Relaxed point defects in NaIr2O6 (P-31m)

Each is one defect in a periodic cell, named by the atoms that it adds and removes. Nearby atoms may have rearranged, and its site needn't be the most stable one. Unless it was free, the lattice is the bulk crystal's, which may come from another functional.

One O vacancy (Ir16Na8O47, net moment 0.3 μB), relaxed in r2SCAN:
71
Lattice="0 0 -9.7909 -5.2486 9.0908 0 10.4972 0 0" pbc="T T T"
Na 2.608 4.519 -9.787
Na 7.857 4.571 -9.787
O 7.256 0 -8.406
O 9.493 1.717 -8.434
O 1.663 2.681 -8.368
O 6.87 2.822 -8.394
O -0.601 4.527 -8.384
O 4.647 4.564 -8.384
O 1.622 6.269 -8.394
O -3.586 6.41 -8.368
O 4.245 7.374 -8.434
O 4.257 1.685 -8.332
O -0.991 7.406 -8.332
Ir 7.871 1.516 -7.383
Ir 0.021 2.976 -7.391
Ir 5.257 3.054 -7.356
Ir 0.008 6.037 -7.356
Ir 5.27 6.114 -7.391
Ir 2.622 7.575 -7.383
Ir 2.672 1.439 -7.272
Ir -2.577 7.652 -7.272
O 8.484 0 -6.358
O 0.947 1.601 -6.401
O -1.607 2.798 -6.362
O 0.668 4.492 -6.366
O 5.917 4.598 -6.366
O 3.641 6.293 -6.362
O -4.302 7.49 -6.401
O 6.272 1.752 -6.34
O 3.699 2.776 -6.271
O -1.55 6.315 -6.271
O 1.024 7.339 -6.34
O 3.239 0 -6.153
Na 5.283 0 -4.889
Na 10.433 0 -4.905
Na 7.854 4.524 -4.923
Na 2.606 4.567 -4.923
O 1.958 0 -3.468
O 7.222 0 -3.498
O 4.201 1.726 -3.47
O 9.448 1.745 -3.495
O 1.576 2.796 -3.494
O 6.818 2.802 -3.497
O 4.595 4.54 -3.496
O -0.653 4.551 -3.496
O 1.57 6.289 -3.497
O 6.824 6.295 -3.494
O 4.2 7.346 -3.495
O -1.047 7.365 -3.47
Ir 2.578 1.514 -2.45
Ir 7.828 1.518 -2.47
Ir -0.043 3.033 -2.467
Ir 5.205 3.029 -2.46
Ir -0.044 6.062 -2.46
Ir 5.206 6.058 -2.467
Ir -2.671 7.577 -2.45
Ir 2.58 7.573 -2.47
O 3.162 0 -1.393
O 8.433 0 -1.442
O 0.956 1.748 -1.426
O 6.215 1.743 -1.434
O 3.587 2.806 -1.428
O 8.832 2.809 -1.443
O 0.573 4.545 -1.438
O 5.821 4.546 -1.438
O -1.661 6.285 -1.428
O 3.583 6.282 -1.443
O 0.967 7.348 -1.434
O 6.205 7.343 -1.426
Na 10.33 0 -0.102
Na 5.228 0 -0.012
